Relaxed crystal structures

BaAgScTe3 (Cmcm), relaxed in HSEsol:
{"group": "Cmcm", "cell": {"a": 4.375, "b": 14.699, "c": 11.04}, "sites": [["Ag", "4c", 0, 0.466, 0.25], ["Ba", "4c", 0, 0.7577, 0.25], ["Sc", "4a", 0, 0, 0], ["Te", "4c", 0, 0.0775, 0.25], ["Te", "8f", 0, 0.3656, 0.0417]]}

BaIn2Te4 (I422), relaxed in HSEsol:
{"group": "I422", "cell": {"a": 8.508, "c": 7.063}, "sites": [["Ba", "2a", 0, 0, 0], ["In", "4c", 0, 0.5, 0], ["Te", "8j", 0.1795, 0.6795, 0.25]]}

BaAg4Te3 (P4/mmm), relaxed in HSEsol:
{"group": "P4/mmm", "cell": {"a": 4.403, "c": 11.018}, "sites": [["Ba", "1a", 0, 0, 0], ["Ag", "4i", 0, 0.5, 0.3336], ["Te", "2h", 0.5, 0.5, 0.1687], ["Te", "1b", 0, 0, 0.5]]}

BaHfTe3 (P63/mmc), relaxed in HSEsol:
{"group": "P6_3/mmc", "cell": {"a": 7.679, "c": 6.592}, "sites": [["Ba", "2d", "1/3", "2/3", 0.75], ["Hf", "2a", 0, 0, 0], ["Te", "6h", 0.175, 0.35, 0.25]]}

BaGa2GeTe6 (P1), relaxed in HSEsol:
{"group": "P1", "cell": {"a": 7.042, "b": 7.096, "c": 6.948, "alpha": 101.59, "beta": 98.64, "gamma": 98.69}, "sites": [["Ba", "1a", 0, 0, 0], ["Ge", "1a", 0.1516, 0.4168, 0.5929], ["Ga", "1a", 0.5841, 0.1404, 0.4407], ["Ga", "1a", 0.4434, 0.5616, 0.171], ["Te", "1a", 0.3771, 0.7038, 0.8514], ["Te", "1a", 0.8357, 0.3807, 0.7372], ["Te", "1a", 0.7272, 0.8232, 0.3968], ["Te", "1a", 0.5316, 0.2158, 0.0898], ["Te", "1a", 0.094, 0.5128, 0.2555], ["Te", "1a", 0.2376, 0.0736, 0.5341]]}

BaZnSi2Te6 (P1), relaxed in HSEsol:
{"group": "P1", "cell": {"a": 6.935, "b": 6.859, "c": 7.137, "alpha": 96.53, "beta": 102.83, "gamma": 100.08}, "sites": [["Ba", "1a", 0, 0, 0], ["Zn", "1a", 0.1756, 0.4554, 0.5663], ["Si", "1a", 0.5837, 0.1659, 0.4216], ["Si", "1a", 0.4319, 0.6048, 0.1408], ["Te", "1a", 0.4089, 0.7487, 0.8354], ["Te", "1a", 0.8468, 0.3761, 0.6964], ["Te", "1a", 0.7207, 0.8491, 0.381], ["Te", "1a", 0.5376, 0.2729, 0.0899], ["Te", "1a", 0.0943, 0.5465, 0.2103], ["Te", "1a", 0.2555, 0.0978, 0.5054]]}

BaBeGe2Te6 (P1), relaxed in HSEsol:
{"group": "P1", "cell": {"a": 6.924, "b": 6.911, "c": 6.918, "alpha": 99.48, "beta": 100, "gamma": 99.9}, "sites": [["Ba", "1a", 0, 0, 0], ["Be", "1a", 0.1585, 0.4495, 0.5772], ["Ge", "1a", 0.5786, 0.1769, 0.4413], ["Ge", "1a", 0.4226, 0.5968, 0.149], ["Te", "1a", 0.3776, 0.728, 0.8239], ["Te", "1a", 0.8596, 0.4006, 0.7164], ["Te", "1a", 0.7241, 0.8542, 0.3859], ["Te", "1a", 0.5245, 0.2519, 0.0839], ["Te", "1a", 0.0861, 0.5415, 0.2536], ["Te", "1a", 0.2371, 0.121, 0.5368]]}

BaYAgTe3 (Cmcm), relaxed in HSEsol:
{"group": "Cmcm", "cell": {"a": 4.469, "b": 14.852, "c": 11.313}, "sites": [["Ag", "4c", 0, 0.4693, 0.25], ["Ba", "4c", 0, 0.7553, 0.25], ["Y", "4a", 0, 0, 0], ["Te", "4c", 0, 0.0802, 0.25], ["Te", "8f", 0, 0.3607, 0.051]]}

BaBeSi2Te6 (P1), relaxed in HSEsol:
{"group": "P1", "cell": {"a": 6.684, "b": 7.06, "c": 7.261, "alpha": 93.08, "beta": 110.29, "gamma": 95.82}, "sites": [["Ba", "1a", 0, 0, 0], ["Be", "1a", 0.3688, 0.7843, 0.5172], ["Si", "1a", 0.6045, 0.1614, 0.4328], ["Si", "1a", 0.4573, 0.5975, 0.1564], ["Te", "1a", 0.4253, 0.7963, 0.8757], ["Te", "1a", 0.8854, 0.3627, 0.6937], ["Te", "1a", 0.7255, 0.8212, 0.4537], ["Te", "1a", 0.5475, 0.2696, 0.0907], ["Te", "1a", 0.1321, 0.5645, 0.2479], ["Te", "1a", 0.2647, 0.1043, 0.4991]]}

BaBeSi2Te6 (C2), relaxed in HSEsol:
{"group": "C2", "cell": {"a": 16.195, "b": 5.745, "c": 7.631, "beta": 108.25}, "sites": [["Ba", "2b", 0, 0.75, 0.5], ["Be", "2a", 0, 0.012, 0], ["Si", "4c", 0.3329, 0.0067, -0.0003], ["Te", "4c", 0.9495, 0.2627, 0.2125], ["Te", "4c", 0.12, 0.7787, 0.2015], ["Te", "4c", 0.7794, 0.7474, 0.2188]]}
